Relaxed crystal structures

LiNbSi2P4 (P63/mmc), relaxed in r2SCAN+rVV10:
{"group": "P6_3/mmc", "cell": {"a": 3.523, "c": 26.3}, "sites": [["Li", "2a", 0, 0, 0], ["Nb", "2c", "1/3", "2/3", 0.25], ["Si", "4f", "2/3", "1/3", 0.1114], ["P", "4f", "1/3", "2/3", 0.0713], ["P", "4f", "2/3", "1/3", 0.1945]]}

NbSi2P4H (P63/mmc), relaxed in r2SCAN+rVV10:
{"group": "P6_3/mmc", "cell": {"a": 3.485, "c": 25.857}, "sites": [["H", "2b", 0, 0, 0.25], ["Nb", "2c", "1/3", "2/3", 0.25], ["Si", "4f", "2/3", "1/3", 0.1031], ["P", "4f", "1/3", "2/3", 0.0643], ["P", "4f", "2/3", "1/3", 0.189]]}

MoP2H (R-3m), relaxed in r2SCAN+rVV10:
{"group": "R-3m", "cell": {"a": 3.349, "c": 36.125}, "sites": [["Mo", "6c", 0, 0, 0.403], ["P", "6c", 0, 0, 0.0297], ["P", "6c", 0, 0, 0.1094], ["H", "6c", 0, 0, 0.1486]]}

NaMo2P4H (P21/m), relaxed in r2SCAN+rVV10:
{"group": "P2_1/m", "cell": {"a": 5.88, "b": 3.4, "c": 12.468, "beta": 98.87}, "sites": [["Na", "2e", 0.2785, 0.25, 0.4968], ["Mo", "2e", 0.4779, 0.25, 0.2032], ["Mo", "2e", 0.9882, 0.75, 0.2027], ["P", "2e", 0.7779, 0.25, 0.0887], ["P", "2e", 0.2799, 0.75, 0.0864], ["P", "2e", 0.851, 0.25, 0.3125], ["P", "2e", 0.3572, 0.75, 0.3265], ["H", "2e", 0.8992, 0.25, 0.4308]]}

NbP2H (P63/mmc), relaxed in r2SCAN+rVV10:
{"group": "P6_3/mmc", "cell": {"a": 3.465, "c": 10.539}, "sites": [["Nb", "2c", "1/3", "2/3", 0.25], ["H", "2d", "2/3", "1/3", 0.25], ["P", "4e", 0, 0, 0.1008]]}

LiMoP2 (R-3m), relaxed in r2SCAN+rVV10:
{"group": "R-3m", "cell": {"a": 3.433, "c": 35.838}, "sites": [["Mo", "6c", 0, 0, 0.4027], ["P", "6c", 0, 0, 0.0301], ["P", "6c", 0, 0, 0.1105], ["Li", "6c", 0, 0, 0.1891]]}

WP2H (R-3m), relaxed in r2SCAN+rVV10:
{"group": "R-3m", "cell": {"a": 3.367, "c": 36.037}, "sites": [["W", "6c", 0, 0, 0.403], ["P", "6c", 0, 0, 0.0299], ["P", "6c", 0, 0, 0.1093], ["H", "6c", 0, 0, 0.1486]]}

CrP2H (R-3m), relaxed in r2SCAN+rVV10:
{"group": "R-3m", "cell": {"a": 3.187, "c": 35.713}, "sites": [["Cr", "6c", 0, 0, 0.4012], ["P", "6c", 0, 0, 0.0302], ["P", "6c", 0, 0, 0.1052], ["H", "6c", 0, 0, 0.1451]]}
